Relaxed crystal structures

W5Mo (Cmmm), relaxed in r2SCAN:
{"group": "Cmmm", "cell": {"a": 3.166, "b": 13.433, "c": 4.478}, "sites": [["W", "2a", 0, 0, 0], ["W", "4i", 0, 0.3335, 0], ["W", "4j", 0, 0.1666, 0.5], ["Mo", "2c", 0.5, 0, 0.5]]}

Ta5W5Mo2 (C2/m), relaxed in r2SCAN:
{"group": "C2/m", "cell": {"a": 9.671, "b": 4.529, "c": 9.641, "beta": 109.37}, "sites": [["Ta", "2a", 0, 0, 0], ["Ta", "4i", 0.1628, 0, 0.5025], ["Ta", "4i", 0.2547, 0, 0.2507], ["W", "2d", 0, 0.5, 0.5], ["W", "4i", 0.3303, 0, 0.9948], ["W", "4i", 0.4206, 0, 0.7522], ["Mo", "4i", 0.0821, 0, 0.7539]]}

V3W4Mo4 (C2/m), relaxed in r2SCAN:
{"group": "C2/m", "cell": {"a": 27.917, "b": 4.385, "c": 2.713, "beta": 93.75}, "sites": [["V", "2a", 0, 0, 0], ["V", "4i", 0.3644, 0, 0.9008], ["W", "4i", 0.09, 0, 0.7249], ["W", "4i", 0.2737, 0, 0.1861], ["Mo", "4i", 0.1803, 0, 0.4534], ["Mo", "4i", 0.4549, 0, 0.6351]]}

Nb2W5Mo5 (C2/m), relaxed in r2SCAN:
{"group": "C2/m", "cell": {"a": 9.546, "b": 4.495, "c": 9.532, "beta": 109.4}, "sites": [["Nb", "4i", 0.4167, 0, 0.7509], ["W", "2a", 0, 0, 0], ["W", "4i", 0.0858, 0, 0.7501], ["W", "4i", 0.1649, 0, 0.4985], ["Mo", "2d", 0, 0.5, 0.5], ["Mo", "4i", 0.251, 0, 0.2499], ["Mo", "4i", 0.3322, 0, 0.0013]]}

Ta5W5Mo2 (P4/mmm), relaxed in r2SCAN:
{"group": "P4/mmm", "cell": {"a": 3.21, "c": 19.293}, "sites": [["Ta", "1a", 0, 0, 0], ["Mo", "2h", 0.5, 0.5, 0.0836], ["Ta", "2g", 0, 0, 0.1668], ["W", "2h", 0.5, 0.5, 0.2513], ["Ta", "2g", 0, 0, 0.3344], ["W", "2h", 0.5, 0.5, 0.4194], ["W", "1b", 0, 0, 0.5]]}
